Relaxed surfaces of Co5Ga4Ge (P212121)

Miller indices refer to the conventional cell with roughly a = 4.6 Å, b = 4.6 Å, c = 23.0 Å. A slab's termination, or an adsorbate's site, needn't be the most stable one. Unless it was free, the lattice is the bulk crystal's, which may come from another functional.

A (001) slab (20 Co, 16 Ga and 4 Ge atoms, net moment 13.5 μB), relaxed in RPBE:
40
Lattice="4.69 0 0 0 4.6897 0 0 0 36.081" pbc="T T F"
Ga 1.875 3.983 7.042
Co 4.223 3.126 7.332
Ga 4.003 0.816 7.729
Co 1.692 1.722 8.027
Co 0.621 4.018 9.285
Ge 3.012 3.054 9.498
Co 2.978 0.633 10.301
Ga 0.697 1.557 10.293
Co 4.002 2.998 11.653
Ga 1.569 3.974 11.781
Ga 3.894 0.731 12.6
Co 1.627 1.701 12.723
Co 0.62 4.038 14.036
Ga 3.054 3.1 14.078
Co 2.984 0.671 15.048
Ge 0.725 1.581 14.951
Co 4.054 2.945 16.333
Ga 1.63 3.929 16.459
Ga 3.942 0.672 17.325
Co 1.678 1.648 17.351
Co 0.667 3.993 18.73
Ga 3.093 3.017 18.756
Ga 0.715 1.584 19.622
Co 2.981 0.6 19.748
Co 4.051 3.016 21.033
Ge 1.62 3.926 21.13
Ga 3.981 0.756 22.003
Co 1.725 1.693 22.045
Co 0.718 4.046 23.358
Ga 3.141 3.076 23.481
Ga 0.776 1.629 24.3
Co 3.033 0.654 24.428
Co 4.057 2.978 25.78
Ga 1.648 3.902 25.788
Ge 4.023 0.709 26.583
Co 1.724 1.673 26.796
Co 0.653 4.067 28.054
Ga 3.032 3.161 28.352
Co 2.812 0.781 28.749
Ga 0.47 1.639 29.039

A (001) slab with H added as an adsorbate (40 Co, 32 Ga, 8 Ge and 1 H atoms, net moment 26.3 μB), relaxed in RPBE with the first 40 atoms held:
81
Lattice="4.69 4.6897 0 -4.69 4.6897 0 0 0 36.081" pbc="T T F"
Ga -2.815 3.983 5.792
Ga 1.875 3.983 5.792
Co -0.467 3.126 6.082
Co -0.467 7.815 6.082
Ga -0.687 0.816 6.479
Ga -0.687 5.506 6.479
Co 1.692 1.722 6.777
Co 1.692 6.411 6.777
Co 0.621 4.018 8.035
Co 0.621 8.708 8.035
Ge -1.678 3.054 8.248
Ge 3.012 3.054 8.248
Ga 0.697 1.557 9.043
Ga 0.697 6.247 9.043
Co -1.712 5.323 9.051
Co 2.978 5.323 9.051
Co -0.688 2.998 10.403
Co -0.688 7.688 10.403
Ga -3.121 3.974 10.531
Ga 1.569 3.974 10.531
Ga -0.796 5.421 11.35
Ga 3.894 5.421 11.35
Co 1.627 1.701 11.473
Co 1.627 6.391 11.473
Ga -1.636 3.1 12.828
Ga 3.054 3.1 12.828
Co 0.62 4.038 12.786
Co 0.62 8.728 12.786
Ge 0.725 1.581 13.701
Ge 0.725 6.271 13.701
Co -1.706 5.361 13.798
Co 2.984 5.361 13.798
Co -0.636 2.945 15.083
Co -0.636 7.635 15.083
Ga -3.06 3.929 15.209
Ga 1.63 3.929 15.209
Ga -0.748 5.361 16.075
Ga 3.942 5.361 16.075
Co -3.012 6.337 16.101
Co 1.678 6.337 16.101
Ga -1.596 3.018 17.506
Co 0.669 3.994 17.481
Ga -1.596 7.707 17.506
Co 0.669 8.684 17.481
Ga 0.718 1.585 18.372
Ga 0.718 6.275 18.372
Co -1.705 5.291 18.498
Co 2.985 5.291 18.497
Co -0.636 3.017 19.782
Co -0.636 7.707 19.783
Ge -3.066 3.928 19.88
Ge 1.625 3.928 19.88
Ga -0.703 0.757 20.752
Ga -0.702 5.447 20.753
Co -2.957 6.385 20.793
Co 1.731 6.384 20.792
Co -3.969 4.046 22.108
Co 0.722 4.047 22.107
Ga -1.546 3.079 22.228
Ga -1.543 7.766 22.235
Ga 0.786 1.629 23.044
Ga 0.785 6.32 23.048
Co -1.647 5.343 23.181
Co 3.043 5.343 23.176
Co -0.624 2.978 24.518
Ga -3.039 3.908 24.541
Ga 1.659 3.902 24.534
Co -0.617 7.67 24.544
Ge -0.654 0.704 25.328
Ge -0.669 5.406 25.341
Co -2.963 6.363 25.531
Co 1.729 6.354 25.524
Co -4.039 4.061 26.848
Co 0.673 4.061 26.788
Ga -1.611 3.143 26.985
Ga 3.029 3.145 27.127
Co -1.889 5.441 27.54
Co 2.823 5.468 27.495
Ga 0.455 1.695 27.757
Ga 0.467 6.311 27.763
H -3.035 4.343 28.12

A (001) slab with Cl added as an adsorbate (1 Cl, 40 Co, 32 Ga and 8 Ge atoms, net moment 27.6 μB), relaxed in RPBE with the first 40 atoms held:
81
Lattice="4.69 4.6897 0 -4.69 4.6897 0 0 0 36.081" pbc="T T F"
Ga -2.815 3.983 5.792
Ga 1.875 3.983 5.792
Co -0.467 3.126 6.082
Co -0.467 7.815 6.082
Ga -0.687 0.816 6.479
Ga -0.687 5.506 6.479
Co 1.692 1.722 6.777
Co 1.692 6.411 6.777
Co 0.621 4.018 8.035
Co 0.621 8.708 8.035
Ge -1.678 3.054 8.248
Ge 3.012 3.054 8.248
Ga 0.697 1.557 9.043
Ga 0.697 6.247 9.043
Co -1.712 5.323 9.051
Co 2.978 5.323 9.051
Co -0.688 2.998 10.403
Co -0.688 7.688 10.403
Ga -3.121 3.974 10.531
Ga 1.569 3.974 10.531
Ga -0.796 5.421 11.35
Ga 3.894 5.421 11.35
Co 1.627 1.701 11.473
Co 1.627 6.391 11.473
Ga -1.636 3.1 12.828
Ga 3.054 3.1 12.828
Co 0.62 4.038 12.786
Co 0.62 8.728 12.786
Ge 0.725 1.581 13.701
Ge 0.725 6.271 13.701
Co -1.706 5.361 13.798
Co 2.984 5.361 13.798
Co -0.636 2.945 15.083
Co -0.636 7.635 15.083
Ga -3.06 3.929 15.209
Ga 1.63 3.929 15.209
Ga -0.748 5.361 16.075
Ga 3.942 5.361 16.075
Co -3.012 6.337 16.101
Co 1.678 6.337 16.101
Ga -1.598 3.017 17.506
Co 0.667 3.994 17.481
Ga -1.598 7.706 17.507
Co 0.667 8.683 17.481
Ga 0.715 1.585 18.372
Ga 0.715 6.274 18.372
Co -1.708 5.29 18.501
Co 2.982 5.289 18.497
Co -0.639 3.018 19.783
Co -0.639 7.706 19.782
Ge -3.069 3.926 19.882
Ge 1.621 3.927 19.881
Ga -0.705 0.759 20.752
Ga -0.706 5.447 20.758
Co -2.965 6.381 20.795
Co 1.725 6.382 20.796
Co -3.975 4.046 22.11
Co 0.717 4.043 22.11
Ga -1.552 3.076 22.233
Ga -1.549 7.76 22.226
Ga 0.787 1.631 23.06
Ga 0.772 6.308 23.062
Co -1.645 5.342 23.194
Co 3.032 5.339 23.165
Co -0.63 2.994 24.523
Ga -3.045 3.915 24.536
Ga 1.641 3.906 24.539
Co -0.632 7.672 24.51
Ge -0.667 0.728 25.316
Ge -0.731 5.439 25.414
Co 1.723 6.365 25.535
Co -2.99 6.368 25.59
Co 0.654 4.101 26.802
Co 0.625 8.753 26.776
Ga 3.036 3.129 27.045
Ga -1.655 3.173 27.039
Co 2.868 5.451 27.493
Ga 0.516 1.641 27.826
Co -1.712 5.437 27.804
Ga 0.581 6.395 27.811
Cl -2.686 6.002 29.797

A (001) slab with Cl added as an adsorbate (1 Cl, 40 Co, 32 Ga and 8 Ge atoms, net moment 27.4 μB), relaxed in RPBE with the first 40 atoms held:
81
Lattice="4.69 4.6897 0 -4.69 4.6897 0 0 0 36.081" pbc="T T F"
Ga -2.815 3.983 5.792
Ga 1.875 3.983 5.792
Co -0.467 3.126 6.082
Co -0.467 7.815 6.082
Ga -0.687 0.816 6.479
Ga -0.687 5.506 6.479
Co 1.692 1.722 6.777
Co 1.692 6.411 6.777
Co 0.621 4.018 8.035
Co 0.621 8.708 8.035
Ge -1.678 3.054 8.248
Ge 3.012 3.054 8.248
Ga 0.697 1.557 9.043
Ga 0.697 6.247 9.043
Co -1.712 5.323 9.051
Co 2.978 5.323 9.051
Co -0.688 2.998 10.403
Co -0.688 7.688 10.403
Ga -3.121 3.974 10.531
Ga 1.569 3.974 10.531
Ga -0.796 5.421 11.35
Ga 3.894 5.421 11.35
Co 1.627 1.701 11.473
Co 1.627 6.391 11.473
Ga -1.636 3.1 12.828
Ga 3.054 3.1 12.828
Co 0.62 4.038 12.786
Co 0.62 8.728 12.786
Ge 0.725 1.581 13.701
Ge 0.725 6.271 13.701
Co -1.706 5.361 13.798
Co 2.984 5.361 13.798
Co -0.636 2.945 15.083
Co -0.636 7.635 15.083
Ga -3.06 3.929 15.209
Ga 1.63 3.929 15.209
Ga -0.748 5.361 16.075
Ga 3.942 5.361 16.075
Co -3.012 6.337 16.101
Co 1.678 6.337 16.101
Ga -1.596 3.017 17.507
Co 0.669 3.993 17.481
Ga -1.596 7.706 17.506
Co 0.668 8.682 17.481
Ga 0.717 1.585 18.371
Ga 0.718 6.273 18.372
Co -1.706 5.29 18.5
Co 2.985 5.29 18.498
Co -0.637 3.017 19.783
Co -0.635 7.704 19.782
Ge -3.066 3.925 19.881
Ge 1.624 3.927 19.878
Ga -0.701 0.757 20.752
Ga -0.704 5.445 20.758
Co -2.961 6.381 20.792
Co 1.731 6.383 20.797
Co -3.969 4.042 22.109
Co 0.721 4.041 22.103
Ga -1.546 3.077 22.236
Ga -1.542 7.76 22.224
Ga 0.791 1.625 23.055
Ga 0.781 6.303 23.06
Co -1.637 5.341 23.201
Co 3.047 5.341 23.171
Co -0.628 2.98 24.531
Ga -3.039 3.904 24.54
Ga 1.649 3.89 24.51
Co -0.625 7.666 24.511
Ge -0.65 0.714 25.326
Ge -0.707 5.423 25.415
Co 1.733 6.356 25.548
Co -2.966 6.348 25.572
Co -4.025 4.074 26.816
Co 0.709 4.094 26.766
Ga -1.627 3.204 27.04
Ga 3.058 3.163 27.012
Co 2.806 5.471 27.496
Co -1.958 5.487 27.736
Ga 0.437 1.672 27.8
Ga 0.536 6.391 27.863
Cl -1.027 5.879 29.782
